Relaxed structures from a DFT study of the reaction N-H* + AlEt3 → N-AlEt2* + C2H6 (first ligand exchange) on AlN(10-10), with one NH2 on each top Al and one H on each top N

They can include metastable forms and reference structures, such as a clean host or a free molecule. Learned potentials proposed many of the starting structures, and made any amorphous part.

A slab (Al49C6H51N60), relaxed in r2SCAN+rVV10 with the first 72 atoms held:
166
Lattice="10.556 0 0 -4.6852 8.7729 0 0 0 32.5" pbc="T T F"
H 1.182 0.505 6
H 3.919 1.971 6
H 6.657 3.428 6
H -1.161 4.895 6
H 1.577 6.352 6
H 4.315 7.818 6
H 2.739 0.37 6.476
H 5.476 1.83 6.475
H 8.215 3.294 6.476
H 0.396 4.754 6.476
H 3.135 6.218 6.476
H 5.872 7.679 6.476
N 1.778 0.233 6.77
N 4.515 1.695 6.77
N 7.253 3.156 6.771
N -0.566 4.62 6.77
N 2.173 6.081 6.771
N 4.91 7.544 6.77
H 8.093 1.277 7.665
H 0.274 2.738 7.665
H 3.012 4.201 7.665
H 5.75 5.662 7.665
H -2.068 7.125 7.665
H 0.67 8.586 7.665
Al 1.391 0.721 8.49
Al 4.128 2.183 8.49
Al 6.866 3.645 8.49
Al -0.952 5.107 8.49
Al 1.786 6.569 8.49
Al 4.524 8.031 8.49
N 8.298 0.921 8.607
N 0.48 2.384 8.607
N 3.218 3.846 8.607
N 5.956 5.308 8.607
N -1.863 6.77 8.607
N 0.875 8.232 8.607
N 3.023 0.95 9.423
N 5.761 2.412 9.423
N -2.057 3.875 9.423
N 0.681 5.337 9.423
N 3.418 6.799 9.423
N -4.4 8.261 9.423
Al 6.633 0.752 9.457
Al 9.371 2.214 9.457
Al 1.553 3.676 9.457
Al 4.29 5.138 9.457
Al 7.028 6.6 9.457
Al -0.79 8.062 9.457
Al 0.003 0.001 11.213
N 6.924 0.212 11.232
Al 2.741 1.463 11.213
N -0.894 1.674 11.232
Al 5.479 2.925 11.213
N 1.843 3.136 11.232
Al -2.339 4.387 11.213
N 4.581 4.598 11.232
Al 0.398 5.849 11.213
N -3.237 6.06 11.232
Al 3.136 7.311 11.213
N -0.499 7.522 11.232
Al 5.278 0.001 12.131
N 1.648 0.213 12.116
Al 8.016 1.463 12.131
N 4.386 1.676 12.116
Al 0.198 2.925 12.131
N 7.124 3.138 12.116
Al 2.936 4.387 12.131
N -0.694 4.6 12.116
Al 5.673 5.849 12.131
N 2.043 6.062 12.116
Al -2.145 7.311 12.131
N 4.781 7.524 12.116
Al 1.37 0.733 13.905
N 8.293 0.942 13.92
Al 4.107 2.196 13.907
N 0.476 2.407 13.919
Al 6.845 3.657 13.906
N 3.214 3.87 13.922
Al -0.973 5.118 13.906
N 5.95 5.331 13.921
Al 1.765 6.581 13.904
N -1.866 6.792 13.919
Al 4.504 8.042 13.907
N 0.871 8.255 13.918
Al 6.646 0.733 14.817
N 3.016 0.945 14.808
Al -1.169 2.192 14.821
N 5.752 2.406 14.81
Al 1.568 3.655 14.823
N -2.065 3.866 14.803
Al 4.307 5.116 14.827
N 0.675 5.332 14.804
Al -3.511 6.58 14.821
N 3.408 6.79 14.806
Al -0.775 8.044 14.816
N -4.404 8.254 14.803
Al -0.003 0.023 16.581
N 6.914 0.219 16.609
Al 2.717 1.482 16.585
N -0.89 1.675 16.607
Al 5.474 2.95 16.588
N 1.846 3.137 16.61
Al 8.199 4.402 16.581
N 4.591 4.598 16.619
Al 0.379 5.871 16.577
N -3.233 6.06 16.608
Al 3.119 7.338 16.576
N -0.493 7.535 16.606
N 1.667 0.179 17.441
N 4.388 1.665 17.439
N 7.138 3.108 17.438
N -0.686 4.575 17.412
N 2.049 6.035 17.429
N 4.785 7.51 17.405
Al 5.28 0.001 17.514
Al 8.039 1.439 17.546
Al 0.21 2.904 17.547
Al 2.96 4.36 17.546
Al 5.686 5.844 17.547
Al -2.128 7.276 17.546
H 1.435 0.548 18.376
H 4.187 1.956 18.4
H 6.957 3.503 18.373
H -0.813 4.936 18.364
H 1.914 6.315 18.401
H 4.574 7.823 18.36
N 8.305 0.836 19.249
N -1.727 6.713 19.239
N 0.512 2.376 19.259
N 3.194 3.963 19.297
N 6.008 5.389 19.277
N 0.848 8.346 19.336
H 0.388 7.445 19.507
H 1.854 8.213 19.484
H 9.254 0.866 19.604
H -2.189 5.885 19.596
H 1.418 2.609 19.651
H 4.009 3.571 19.745
H 5.208 5.085 19.816
H 6.505 6.058 19.85
H 7.71 1.178 19.994
H -0.177 2.491 19.99
H 2.584 4.308 20.026
H -1.731 7.384 19.997
H 6.085 2.723 20.073
H 2.577 0.685 20.298
H 2.033 6.422 21.02
Al 5.094 0.492 21.096
C 5.841 2.356 21.08
C 3.096 0.535 21.256
H 5.011 3.001 21.404
H 0.392 6.157 21.607
H -1.946 8.335 21.628
H 7.913 2.065 21.782
H 2.823 2.616 21.877
C 1.378 6.54 21.894
C 7.023 2.659 22.013
H 7.326 3.713 21.982
C 2.599 1.609 22.237
C 1.322 8.007 22.349
H 1.518 1.562 22.406
H 2.344 8.347 22.564
H 1.77 5.862 22.66
H 6.771 2.425 23.05
H 3.079 1.514 23.216
H 0.806 8.053 23.318

A slab (Al49C6H51N60), relaxed in r2SCAN+rVV10 with the first 72 atoms held:
166
Lattice="10.556 0 0 -4.6852 8.7729 0 0 0 32.5" pbc="T T F"
H 1.182 0.505 6
H 3.919 1.971 6
H 6.657 3.428 6
H -1.161 4.895 6
H 1.577 6.352 6
H 4.315 7.818 6
H 2.739 0.37 6.476
H 5.476 1.83 6.475
H 8.215 3.294 6.476
H 0.396 4.754 6.476
H 3.135 6.218 6.476
H 5.872 7.679 6.476
N 1.778 0.233 6.77
N 4.515 1.695 6.77
N 7.253 3.156 6.771
N -0.566 4.62 6.77
N 2.173 6.081 6.771
N 4.91 7.544 6.77
H 8.093 1.277 7.665
H 0.274 2.738 7.665
H 3.012 4.201 7.665
H 5.75 5.662 7.665
H -2.068 7.125 7.665
H 0.67 8.586 7.665
Al 1.391 0.721 8.49
Al 4.128 2.183 8.49
Al 6.866 3.645 8.49
Al -0.952 5.107 8.49
Al 1.786 6.569 8.49
Al 4.524 8.031 8.49
N 8.298 0.921 8.607
N 0.48 2.384 8.607
N 3.218 3.846 8.607
N 5.956 5.308 8.607
N -1.863 6.77 8.607
N 0.875 8.232 8.607
N 3.023 0.95 9.423
N 5.761 2.412 9.423
N -2.057 3.875 9.423
N 0.681 5.337 9.423
N 3.418 6.799 9.423
N -4.4 8.261 9.423
Al 6.633 0.752 9.457
Al 9.371 2.214 9.457
Al 1.553 3.676 9.457
Al 4.29 5.138 9.457
Al 7.028 6.6 9.457
Al -0.79 8.062 9.457
Al 0.003 0.001 11.213
N 6.924 0.212 11.232
Al 2.741 1.463 11.213
N -0.894 1.674 11.232
Al 5.479 2.925 11.213
N 1.843 3.136 11.232
Al -2.339 4.387 11.213
N 4.581 4.598 11.232
Al 0.398 5.849 11.213
N -3.237 6.06 11.232
Al 3.136 7.311 11.213
N -0.499 7.522 11.232
Al 5.278 0.001 12.131
N 1.648 0.213 12.116
Al 8.016 1.463 12.131
N 4.386 1.676 12.116
Al 0.198 2.925 12.131
N 7.124 3.138 12.116
Al 2.936 4.387 12.131
N -0.694 4.6 12.116
Al 5.673 5.849 12.131
N 2.043 6.062 12.116
Al -2.145 7.311 12.131
N 4.781 7.524 12.116
Al 1.37 0.733 13.905
N 8.293 0.942 13.92
Al 4.107 2.196 13.907
N 0.476 2.407 13.919
Al 6.844 3.657 13.906
N 3.214 3.87 13.922
Al -0.973 5.118 13.906
N 5.951 5.331 13.921
Al 1.764 6.581 13.903
N -1.866 6.793 13.92
Al 4.504 8.042 13.906
N 0.871 8.255 13.918
Al 6.646 0.733 14.817
N 3.016 0.945 14.808
Al -1.17 2.193 14.819
N 5.752 2.406 14.811
Al 1.568 3.655 14.823
N -2.066 3.867 14.804
Al 4.307 5.116 14.827
N 0.675 5.332 14.805
Al -3.511 6.58 14.823
N 3.408 6.79 14.804
Al -0.775 8.045 14.817
N -4.404 8.254 14.802
Al -0.006 0.023 16.578
N 6.914 0.219 16.609
Al 2.719 1.482 16.585
N -0.89 1.677 16.603
Al 5.474 2.948 16.589
N 1.847 3.137 16.61
Al 8.197 4.402 16.582
N 4.592 4.598 16.619
Al 0.378 5.873 16.577
N -3.232 6.06 16.612
Al 3.119 7.338 16.575
N -0.493 7.537 16.609
N 1.664 0.18 17.436
N 4.389 1.662 17.44
N 7.137 3.107 17.441
N -0.688 4.578 17.412
N 2.049 6.036 17.426
N 4.785 7.51 17.403
Al 8.041 1.438 17.546
Al 0.209 2.908 17.542
Al 2.961 4.362 17.545
Al -2.128 7.279 17.548
Al 0.598 8.772 17.521
Al 5.686 5.844 17.55
H 1.428 0.543 18.371
H 4.184 1.962 18.398
H 6.952 3.497 18.378
H -0.813 4.932 18.366
H 1.921 6.32 18.398
H 4.572 7.824 18.358
N 8.324 0.832 19.243
N 0.488 2.396 19.257
N 3.222 3.989 19.294
N 5.996 5.386 19.282
N -1.723 6.741 19.251
N 0.857 8.352 19.347
H 0.403 7.452 19.53
H 1.863 8.238 19.512
H 9.283 0.86 19.573
H -2.168 5.916 19.633
H 1.402 2.527 19.671
H 4.027 3.575 19.739
H 5.174 5.136 19.818
H 6.521 6.038 19.851
H 2.62 0.713 20.044
H 7.754 1.187 20.002
H -0.203 2.508 19.985
H 2.55 4.205 20.017
H -1.718 7.429 19.994
H 6.139 2.813 20.231
Al 5.027 0.53 21.076
C 3.042 0.817 21.054
C 6.009 2.277 21.183
H 2.875 1.875 21.293
H 7.036 2.086 21.53
H 4.365 3.555 21.892
H -2.326 7.674 21.911
H 1.133 0.165 21.955
C -2.475 8.751 22.037
H 1.995 7.619 22.075
C 5.369 3.244 22.195
H 5.956 4.157 22.337
H 0.367 7.045 22.321
C 0.99 7.951 22.377
H 2.496 0.196 23.068
H 5.257 2.777 23.177
C 1.05 8.431 23.834
H 6.403 0.518 23.939
H 0.067 8.751 24.193
H 1.406 7.664 24.529

A slab (Al49C6H51N60), relaxed in r2SCAN+rVV10 with the first 72 atoms held:
166
Lattice="10.556 0 0 -4.6852 8.7729 0 0 0 32.5" pbc="T T F"
H 1.182 0.505 6
H 3.919 1.971 6
H 6.657 3.428 6
H -1.161 4.895 6
H 1.577 6.352 6
H 4.315 7.818 6
H 2.739 0.37 6.476
H 5.476 1.83 6.475
H 8.215 3.294 6.476
H 0.396 4.754 6.476
H 3.135 6.218 6.476
H 5.872 7.679 6.476
N 1.778 0.233 6.77
N 4.515 1.695 6.77
N 7.253 3.156 6.771
N -0.566 4.62 6.77
N 2.173 6.081 6.771
N 4.91 7.544 6.77
H 8.093 1.277 7.665
H 0.274 2.738 7.665
H 3.012 4.201 7.665
H 5.75 5.662 7.665
H -2.068 7.125 7.665
H 0.67 8.586 7.665
Al 1.391 0.721 8.49
Al 4.128 2.183 8.49
Al 6.866 3.645 8.49
Al -0.952 5.107 8.49
Al 1.786 6.569 8.49
Al 4.524 8.031 8.49
N 8.298 0.921 8.607
N 0.48 2.384 8.607
N 3.218 3.846 8.607
N 5.956 5.308 8.607
N -1.863 6.77 8.607
N 0.875 8.232 8.607
N 3.023 0.95 9.423
N 5.761 2.412 9.423
N -2.057 3.875 9.423
N 0.681 5.337 9.423
N 3.418 6.799 9.423
N -4.4 8.261 9.423
Al 6.633 0.752 9.457
Al 9.371 2.214 9.457
Al 1.553 3.676 9.457
Al 4.29 5.138 9.457
Al 7.028 6.6 9.457
Al -0.79 8.062 9.457
Al 0.003 0.001 11.213
N 6.924 0.212 11.232
Al 2.741 1.463 11.213
N -0.894 1.674 11.232
Al 5.479 2.925 11.213
N 1.843 3.136 11.232
Al -2.339 4.387 11.213
N 4.581 4.598 11.232
Al 0.398 5.849 11.213
N -3.237 6.06 11.232
Al 3.136 7.311 11.213
N -0.499 7.522 11.232
Al 5.278 0.001 12.131
N 1.648 0.213 12.116
Al 8.016 1.463 12.131
N 4.386 1.676 12.116
Al 0.198 2.925 12.131
N 7.124 3.138 12.116
Al 2.936 4.387 12.131
N -0.694 4.6 12.116
Al 5.673 5.849 12.131
N 2.043 6.062 12.116
Al -2.145 7.311 12.131
N 4.781 7.524 12.116
Al 1.371 0.732 13.905
N 8.293 0.943 13.919
Al 4.107 2.196 13.908
N 0.476 2.406 13.917
Al 6.845 3.657 13.906
N 3.214 3.869 13.921
Al -0.974 5.117 13.907
N 5.951 5.329 13.918
Al 1.764 6.58 13.904
N -1.865 6.792 13.92
Al 4.505 8.042 13.905
N 0.871 8.255 13.918
Al 6.646 0.733 14.818
N 3.016 0.944 14.808
Al -1.168 2.194 14.819
N 5.755 2.407 14.812
Al 1.567 3.654 14.823
N 8.489 3.865 14.806
Al 4.309 5.117 14.825
N 0.674 5.331 14.804
Al -3.512 6.576 14.822
N 3.41 6.791 14.801
Al -0.775 8.044 14.82
N -4.403 8.253 14.8
Al -0.006 0.022 16.575
N 6.915 0.218 16.611
Al 2.726 1.482 16.587
N -0.886 1.678 16.602
Al 5.464 2.946 16.591
N 1.844 3.132 16.609
Al -2.35 4.405 16.584
N 4.591 4.599 16.615
Al 0.375 5.869 16.579
N 7.319 6.054 16.606
Al 3.124 7.337 16.572
N -0.493 7.536 16.613
N 1.661 0.184 17.432
N 4.389 1.661 17.443
N 7.136 3.109 17.445
N -0.686 4.572 17.424
N 2.049 6.045 17.41
N 4.791 7.507 17.41
Al 5.279 0.005 17.526
Al 8.046 1.43 17.532
Al 2.949 4.363 17.534
Al -2.131 7.277 17.542
Al 0.215 2.911 17.553
Al 5.68 5.843 17.553
H 4.554 7.873 18.344
H 1.443 0.493 18.386
H 4.17 2.046 18.377
H 7.003 3.386 18.421
H -0.86 4.984 18.356
H 1.924 6.288 18.393
N 8.388 0.813 19.216
N -1.758 6.668 19.221
N 0.474 2.407 19.282
N 3.232 3.88 19.257
N 5.89 5.552 19.328
N 0.878 8.355 19.355
H 9.335 1.019 19.529
H 1.883 8.211 19.492
H -2.553 6.138 19.581
H 0.443 7.451 19.557
H 1.395 2.269 19.676
H 3.989 4.372 19.718
H 6.076 4.705 19.845
H 2.454 3.838 19.901
H -1.547 7.339 19.948
H 7.781 1.034 19.994
H -0.114 2.758 20.027
H 5.703 2.838 19.975
H 5.647 6.271 19.996
H 2.662 0.658 20.221
C 5.946 2.413 20.96
H 7.041 2.359 21.005
Al 5.125 0.584 21.086
C 3.125 0.552 21.214
H 1.914 6.423 21.169
H -1.862 8.323 21.555
H 2.614 2.592 21.818
H 0.29 6.31 21.839
H 4.44 3.657 21.952
C 5.489 3.381 22.064
H 6.069 4.312 22.09
C 1.308 6.657 22.054
C 2.475 1.566 22.166
H 1.397 1.406 22.281
C 1.349 8.157 22.392
H 2.395 8.459 22.537
H 1.693 6.022 22.859
H 5.59 2.93 23.055
H 2.913 1.517 23.167
H 0.881 8.306 23.375

A slab (Al49C6H51N60), relaxed in r2SCAN+rVV10 with the first 72 atoms held:
166
Lattice="10.556 0 0 -4.6852 8.7729 0 0 0 32.5" pbc="T T F"
H 1.182 0.505 6
H 3.92 1.971 6
H 6.657 3.428 6
H -1.161 4.895 6
H 1.577 6.352 6
H 4.315 7.818 6
H 2.739 0.37 6.476
H 5.476 1.83 6.475
H 8.215 3.294 6.476
H 0.396 4.754 6.476
H 3.135 6.218 6.476
H 5.872 7.679 6.476
N 1.778 0.233 6.77
N 4.515 1.695 6.77
N 7.253 3.156 6.77
N -0.566 4.62 6.77
N 2.173 6.081 6.771
N 4.91 7.544 6.77
H 8.093 1.277 7.665
H 0.274 2.738 7.665
H 3.012 4.201 7.665
H 5.75 5.662 7.665
H -2.068 7.125 7.665
H 0.67 8.586 7.665
Al 1.391 0.721 8.49
Al 4.128 2.183 8.49
Al 6.866 3.645 8.49
Al -0.952 5.107 8.49
Al 1.786 6.569 8.49
Al 4.524 8.031 8.49
N 8.298 0.921 8.608
N 0.48 2.384 8.607
N 3.218 3.846 8.607
N 5.956 5.308 8.607
N -1.863 6.77 8.607
N 0.875 8.232 8.607
N 3.023 0.95 9.423
N 5.761 2.412 9.423
N -2.057 3.875 9.423
N 0.681 5.337 9.423
N 3.418 6.799 9.423
N -4.4 8.261 9.423
Al 6.633 0.752 9.457
Al 9.371 2.214 9.457
Al 1.553 3.676 9.457
Al 4.29 5.138 9.457
Al 7.028 6.6 9.457
Al -0.79 8.062 9.457
Al 0.003 0.001 11.213
N 6.924 0.212 11.232
Al 2.741 1.463 11.213
N -0.894 1.674 11.232
Al 5.479 2.925 11.213
N 1.844 3.136 11.232
Al -2.339 4.387 11.213
N 4.581 4.598 11.232
Al 0.398 5.849 11.213
N -3.237 6.06 11.232
Al 3.136 7.311 11.213
N -0.499 7.522 11.232
Al 5.278 0.001 12.131
N 1.648 0.214 12.116
Al 8.016 1.463 12.131
N 4.386 1.676 12.116
Al 0.198 2.925 12.131
N 7.124 3.138 12.116
Al 2.936 4.387 12.131
N -0.694 4.6 12.116
Al 5.673 5.849 12.131
N 2.043 6.062 12.116
Al -2.145 7.311 12.131
N 4.781 7.524 12.116
Al 1.369 0.731 13.906
N 8.294 0.944 13.918
Al 4.108 2.194 13.905
N 0.477 2.405 13.921
Al 6.847 3.656 13.905
N 3.213 3.868 13.918
Al -0.972 5.119 13.906
N 5.951 5.329 13.92
Al 1.765 6.582 13.908
N -1.866 6.792 13.917
Al 4.502 8.043 13.906
N 0.871 8.255 13.921
Al 6.652 0.731 14.823
N 3.017 0.944 14.804
Al -1.17 2.191 14.822
N 5.753 2.405 14.802
Al 1.568 3.657 14.819
N -2.061 3.867 14.802
Al 4.304 5.119 14.818
N 0.673 5.33 14.809
Al -3.511 6.58 14.82
N 3.412 6.793 14.811
Al -0.776 8.039 14.823
N 6.147 8.252 14.806
Al -0.009 0.02 16.583
N 6.934 0.214 16.611
Al 2.721 1.481 16.578
N 9.66 1.67 16.609
Al 5.47 2.95 16.575
N 1.849 3.147 16.612
Al -2.353 4.408 16.576
N 4.572 4.603 16.611
Al 0.386 5.87 16.587
N -3.229 6.065 16.605
Al 3.12 7.332 16.589
N -0.499 7.518 16.61
N 1.655 0.189 17.424
N 4.395 1.655 17.409
N 7.135 3.12 17.418
N -0.685 4.573 17.431
N 2.051 6.043 17.443
N 4.792 7.499 17.44
Al 0.212 2.89 17.539
Al 2.937 4.387 17.526
Al 5.699 5.818 17.533
Al 0.61 8.747 17.534
Al 8.02 1.452 17.558
Al -2.128 7.3 17.557
H 1.483 0.596 18.357
H 4.271 1.898 18.392
H 6.896 3.493 18.35
H -0.881 4.859 18.394
H 1.83 6.45 18.369
H 4.663 7.783 18.414
N 0.57 2.301 19.231
N 6.01 5.204 19.222
N 0.907 8.233 19.24
N 8.24 1.139 19.33
N -1.937 6.888 19.313
N 3.198 3.929 19.352
H 2.768 3.017 19.526
H 4.201 3.801 19.512
H -0.217 1.758 19.588
H 6.929 5.487 19.561
H 8.348 0.271 19.835
H -1.143 6.473 19.781
H 0.122 8.021 19.838
H 1.601 8.743 19.77
H 8.03 1.861 20.007
H 0.774 2.978 19.956
H 0.299 5.034 20.007
H 5.364 5.41 19.973
H -2.501 7.347 20.016
H 3.498 7.122 20.056
C 0.676 5.157 21.033
Al 2.667 4.901 21.065
C 3.597 6.679 21.06
H 4.99 2.675 21.299
H 0.514 6.218 21.259
H 4.675 6.614 21.254
H -0.033 3.24 21.855
H -1.241 4.52 21.931
H 1.929 7.812 21.919
C -0.166 4.316 22.004
C 2.99 7.629 22.105
H 3.485 8.606 22.146
C 4.799 3.184 22.253
H 5.465 4.054 22.278
H 2.699 2.687 22.384
C 3.326 3.591 22.406
H 5.143 2.5 23.036
H 0.129 4.514 23.037
H 3.064 7.203 23.109
H 3.175 4.001 23.413

A slab (Al48H36N60), relaxed in r2SCAN+rVV10 with the first 72 atoms held:
144
Lattice="10.556 0 0 -4.6852 8.7729 0 0 0 32.5" pbc="T T F"
H 1.182 0.505 6
H 3.92 1.971 6
H 6.657 3.428 6
H -1.161 4.895 6
H 1.577 6.352 6
H 4.315 7.818 6
H 2.739 0.37 6.476
H 5.476 1.83 6.475
H 8.215 3.294 6.476
H 0.396 4.754 6.476
H 3.135 6.218 6.476
H 5.872 7.679 6.476
N 1.778 0.233 6.77
N 4.515 1.695 6.77
N 7.253 3.156 6.77
N -0.566 4.62 6.77
N 2.173 6.081 6.771
N 4.91 7.544 6.77
H 8.093 1.277 7.665
H 0.274 2.738 7.665
H 3.012 4.201 7.665
H 5.75 5.662 7.665
H -2.068 7.125 7.665
H 0.67 8.586 7.665
Al 1.391 0.721 8.49
Al 4.128 2.183 8.49
Al 6.866 3.645 8.49
Al -0.952 5.107 8.49
Al 1.786 6.569 8.49
Al 4.524 8.031 8.49
N 8.298 0.921 8.608
N 0.48 2.384 8.607
N 3.218 3.846 8.607
N 5.956 5.308 8.607
N -1.863 6.77 8.607
N 0.875 8.232 8.607
N 3.023 0.95 9.423
N 5.761 2.412 9.423
N -2.057 3.875 9.423
N 0.681 5.337 9.423
N 3.418 6.799 9.423
N -4.4 8.261 9.423
Al 6.633 0.752 9.457
Al 9.371 2.214 9.457
Al 1.553 3.676 9.457
Al 4.29 5.138 9.457
Al 7.028 6.6 9.457
Al -0.79 8.062 9.457
Al 0.003 0.001 11.213
N 6.924 0.212 11.232
Al 2.741 1.463 11.213
N -0.894 1.674 11.232
Al 5.479 2.925 11.213
N 1.844 3.136 11.232
Al -2.339 4.387 11.213
N 4.581 4.598 11.232
Al 0.398 5.849 11.213
N -3.237 6.06 11.232
Al 3.136 7.311 11.213
N -0.499 7.522 11.232
Al 5.278 0.001 12.131
N 1.648 0.214 12.116
Al 8.016 1.463 12.131
N 4.386 1.676 12.116
Al 0.198 2.925 12.131
N 7.124 3.138 12.116
Al 2.936 4.387 12.131
N -0.694 4.6 12.116
Al 5.673 5.849 12.131
N 2.043 6.062 12.116
Al -2.145 7.311 12.131
N 4.781 7.524 12.116
Al 1.369 0.732 13.906
N 8.295 0.945 13.92
Al 4.107 2.194 13.905
N 0.477 2.406 13.92
Al 6.845 3.656 13.906
N 3.215 3.869 13.92
Al -0.973 5.118 13.905
N 5.952 5.331 13.92
Al 1.764 6.58 13.906
N -1.866 6.793 13.92
Al 4.502 8.043 13.905
N 0.872 8.255 13.92
Al 6.65 0.732 14.822
N 3.015 0.943 14.804
Al -1.168 2.194 14.822
N 5.752 2.405 14.804
Al 1.569 3.656 14.822
N -2.065 3.867 14.805
Al 4.307 5.118 14.822
N 0.672 5.329 14.804
Al -3.511 6.58 14.822
N 3.41 6.792 14.805
Al -0.773 8.043 14.822
N -4.409 8.253 14.804
Al 10.542 0.021 16.579
N 6.932 0.22 16.612
Al 2.724 1.484 16.579
N -0.887 1.681 16.612
Al 5.461 2.945 16.579
N 1.851 3.144 16.612
Al 8.199 4.408 16.579
N 4.589 4.605 16.611
Al 0.381 5.87 16.579
N -3.229 6.068 16.612
Al 3.119 7.332 16.579
N -0.491 7.53 16.611
N 1.651 0.191 17.427
N 4.389 1.653 17.43
N 7.126 3.116 17.427
N -0.691 4.577 17.43
N 2.046 6.04 17.426
N 4.784 7.501 17.43
Al 8.036 1.454 17.544
Al 0.219 2.913 17.546
Al 2.956 4.378 17.543
Al 5.694 5.837 17.546
Al -2.125 7.303 17.543
Al 0.614 8.761 17.546
H 1.444 0.552 18.367
H 4.183 2.004 18.373
H 6.919 3.476 18.367
H -0.896 4.931 18.373
H 1.839 6.4 18.368
H 4.578 7.851 18.374
N 8.408 0.973 19.269
N 0.611 2.415 19.262
N 3.332 3.899 19.268
N 6.086 5.338 19.262
N -1.75 6.823 19.268
N 1.006 8.262 19.262
H 9.371 1.09 19.566
H 1.569 2.578 19.558
H 4.295 4.018 19.564
H 7.045 5.499 19.557
H -0.787 6.943 19.564
H 1.964 8.425 19.556
H 7.817 1.283 20.029
H 0.008 2.671 20.033
H 2.741 4.207 20.03
H 5.485 5.596 20.033
H -2.34 7.132 20.029
H 0.405 8.521 20.033

A slab (Al48H36N60), relaxed in r2SCAN+rVV10 with the first 72 atoms held:
144
Lattice="10.556 0 0 -4.6852 8.7729 0 0 0 32.5" pbc="T T F"
H 1.182 0.505 6
H 3.92 1.971 6
H 6.657 3.428 6
H -1.161 4.895 6
H 1.577 6.352 6
H 4.315 7.818 6
H 2.739 0.37 6.476
H 5.476 1.83 6.475
H 8.215 3.294 6.476
H 0.396 4.754 6.476
H 3.135 6.218 6.476
H 5.872 7.679 6.476
N 1.778 0.233 6.77
N 4.515 1.695 6.77
N 7.253 3.156 6.77
N -0.566 4.62 6.77
N 2.173 6.081 6.771
N 4.91 7.544 6.77
H 8.093 1.277 7.665
H 0.274 2.738 7.665
H 3.012 4.201 7.665
H 5.75 5.662 7.665
H -2.068 7.125 7.665
H 0.67 8.586 7.665
Al 1.391 0.721 8.49
Al 4.128 2.183 8.49
Al 6.866 3.645 8.49
Al -0.952 5.107 8.49
Al 1.786 6.569 8.49
Al 4.524 8.031 8.49
N 8.298 0.921 8.608
N 0.48 2.384 8.607
N 3.218 3.846 8.607
N 5.956 5.308 8.607
N -1.863 6.77 8.607
N 0.875 8.232 8.607
N 3.023 0.95 9.423
N 5.761 2.412 9.423
N -2.057 3.875 9.423
N 0.681 5.337 9.423
N 3.418 6.799 9.423
N -4.4 8.261 9.423
Al 6.633 0.752 9.457
Al 9.371 2.214 9.457
Al 1.553 3.676 9.457
Al 4.29 5.138 9.457
Al 7.028 6.6 9.457
Al -0.79 8.062 9.457
Al 0.003 0.001 11.213
N 6.924 0.212 11.232
Al 2.741 1.463 11.213
N -0.894 1.674 11.232
Al 5.479 2.925 11.213
N 1.844 3.136 11.232
Al -2.339 4.387 11.213
N 4.581 4.598 11.232
Al 0.398 5.849 11.213
N -3.237 6.06 11.232
Al 3.136 7.311 11.213
N -0.499 7.522 11.232
Al 5.278 0.001 12.131
N 1.648 0.214 12.116
Al 8.016 1.463 12.131
N 4.386 1.676 12.116
Al 0.198 2.925 12.131
N 7.124 3.138 12.116
Al 2.936 4.387 12.131
N -0.694 4.6 12.116
Al 5.673 5.849 12.131
N 2.043 6.062 12.116
Al -2.145 7.311 12.131
N 4.781 7.524 12.116
Al 1.369 0.732 13.904
N 8.294 0.943 13.921
Al 4.109 2.193 13.906
N 0.474 2.406 13.92
Al 6.847 3.657 13.904
N 3.214 3.868 13.92
Al -0.972 5.119 13.906
N 5.951 5.331 13.919
Al 1.765 6.581 13.906
N -1.867 6.792 13.919
Al 4.502 8.043 13.906
N 0.871 8.255 13.921
Al 6.65 0.73 14.826
N 3.013 0.941 14.799
Al -1.171 2.193 14.823
N 5.758 2.406 14.801
Al 1.567 3.657 14.821
N -2.064 3.868 14.805
Al 4.305 5.119 14.821
N 0.674 5.331 14.805
Al -3.512 6.58 14.82
N 3.411 6.793 14.809
Al -0.775 8.041 14.823
N -4.408 8.254 14.806
Al -0.009 0.027 16.579
N 6.927 0.209 16.62
Al 2.722 1.484 16.574
N 9.657 1.675 16.614
Al 5.466 2.948 16.575
N 1.839 3.141 16.607
Al -2.352 4.41 16.579
N 4.586 4.608 16.609
Al 0.391 5.87 16.582
N -3.232 6.066 16.609
Al 3.114 7.325 16.585
N -0.496 7.52 16.612
N 1.654 0.189 17.434
N 4.395 1.65 17.393
N 7.136 3.12 17.435
N -0.684 4.582 17.423
N 2.057 6.029 17.438
N 4.785 7.507 17.428
Al 0.209 2.907 17.54
Al 2.956 4.353 17.547
Al 5.692 5.831 17.533
Al -2.127 7.296 17.546
Al 0.596 8.76 17.543
Al 8.02 1.444 17.551
H 4.19 2.041 18.323
H 1.481 0.594 18.366
H 6.9 3.486 18.368
H -0.903 4.895 18.375
H 1.853 6.389 18.381
H 4.675 7.815 18.395
N 3.293 3.793 19.235
N 8.258 1.058 19.322
N 0.486 2.367 19.263
N 6.018 5.35 19.262
N -1.822 6.774 19.276
N 0.881 8.267 19.284
H -0.295 1.826 19.627
H 6.954 5.543 19.603
H -0.866 6.735 19.608
H 6.305 0.044 19.709
H 4.165 3.958 19.714
H 8.245 0.157 19.775
H 2.699 3.189 19.78
H 0.084 8.332 19.904
H 8.082 1.758 20.029
H 0.742 3.041 19.973
H 5.365 5.533 20.011
H -2.382 7.155 20.027
